Relaxed crystal structures

PdAg (Fd-3m), relaxed in r2SCAN:
{"group": "Fd-3m", "origin": 2, "cell": {"a": 7.989}, "sites": [["Pd", "16c", 0, 0, 0], ["Ag", "16d", 0.5, 0.5, 0.5]]}
